Relaxed crystal structures

Ba2SmNbO6 (Fm-3m), relaxed in r2SCANh:
{"group": "Fm-3m", "cell": {"a": 8.548}, "sites": [["Ba", "8c", 0.25, 0.25, 0.25], ["Sm", "4a", 0, 0, 0], ["Nb", "4b", 0.5, 0.5, 0.5], ["O", "24e", 0.2675, 0, 0]]}

Ba2ScNbO6 (Fm-3m), relaxed in r2SCANh:
{"group": "Fm-3m", "cell": {"a": 8.22}, "sites": [["Ba", "8c", 0.25, 0.25, 0.25], ["Sc", "4a", 0, 0, 0], ["Nb", "4b", 0.5, 0.5, 0.5], ["O", "24e", 0.2574, 0, 0]]}

Sr2ScNbO6 (Fm-3m), relaxed in r2SCANh:
{"group": "Fm-3m", "cell": {"a": 8.075}, "sites": [["Sr", "8c", 0.25, 0.25, 0.25], ["Sc", "4a", 0, 0, 0], ["Nb", "4b", 0.5, 0.5, 0.5], ["O", "24e", 0.256, 0, 0]]}

Pb2ScNbO6 (Fm-3m), relaxed in r2SCANh:
{"group": "Fm-3m", "cell": {"a": 8.112}, "sites": [["Pb", "8c", 0.25, 0.25, 0.25], ["Sc", "4a", 0, 0, 0], ["Nb", "4b", 0.5, 0.5, 0.5], ["O", "24e", 0.2563, 0, 0]]}

Ba2RhNbO6 (Fm-3m), relaxed in r2SCANh:
{"group": "Fm-3m", "cell": {"a": 8.077}, "sites": [["Ba", "8c", 0.25, 0.25, 0.25], ["Rh", "4a", 0, 0, 0], ["Nb", "4b", 0.5, 0.5, 0.5], ["O", "24e", 0.2543, 0, 0]]}

Rb2NbSbO6 (Fm-3m), relaxed in r2SCAN:
{"group": "Fm-3m", "cell": {"a": 8.054}, "sites": [["Rb", "8c", 0.25, 0.25, 0.25], ["Sb", "4a", 0, 0, 0], ["Nb", "4b", 0.5, 0.5, 0.5], ["O", "24e", 0.2504, 0, 0]]}

Sr2InNbO6 (Fm-3m), relaxed in r2SCANh:
{"group": "Fm-3m", "cell": {"a": 8.152}, "sites": [["Sr", "8c", 0.25, 0.25, 0.25], ["In", "4a", 0, 0, 0], ["Nb", "4b", 0.5, 0.5, 0.5], ["O", "24e", 0.259, 0, 0]]}

Ra2GaNbO6 (Fm-3m), relaxed in r2SCANh:
{"group": "Fm-3m", "cell": {"a": 8.154}, "sites": [["Ra", "8c", 0.25, 0.25, 0.25], ["Ga", "4a", 0, 0, 0], ["Nb", "4b", 0.5, 0.5, 0.5], ["O", "24e", 0.2532, 0, 0]]}

Ra2AlNbO6 (Fm-3m), relaxed in r2SCANh:
{"group": "Fm-3m", "cell": {"a": 8.077}, "sites": [["Ra", "8c", 0.25, 0.25, 0.25], ["Al", "4a", 0, 0, 0], ["Nb", "4b", 0.5, 0.5, 0.5], ["O", "24e", 0.2494, 0, 0]]}

Ba2GaNbO6 (P63/mmc), relaxed in r2SCANh:
{"group": "P6_3/mmc", "cell": {"a": 5.731, "c": 18.837}, "sites": [["Ba", "2a", 0, 0, 0], ["Ba", "4f", "1/3", "2/3", 0.1432], ["Ba", "2d", "2/3", "1/3", 0.25], ["Nb", "4f", "2/3", "1/3", 0.064], ["Ga", "4e", 0, 0, 0.1827], ["O", "6g", 0.5, 0, 0], ["O", "12k", 0.8311, 0.6622, 0.1205], ["O", "6h", 0.1525, 0.305, 0.25]]}

Ba2GaNbO6 (P-3m1), relaxed in r2SCANh:
{"group": "P-3m1", "cell": {"a": 5.76, "c": 14.052}, "sites": [["Ba", "2c", 0, 0, 0.2506], ["Ba", "2d", "1/3", "2/3", 0.1013], ["Ba", "2d", "1/3", "2/3", 0.4042], ["Nb", "1a", 0, 0, 0], ["Ga", "1b", 0, 0, 0.5], ["Ga", "2d", "2/3", "1/3", 0.1502], ["Nb", "2d", "2/3", "1/3", 0.3447], ["O", "6i", 0.8357, 0.6714, 0.0806], ["O", "6i", 0.8339, 0.6678, 0.4191], ["O", "6i", 0.5152, 0.0304, 0.2509]]}
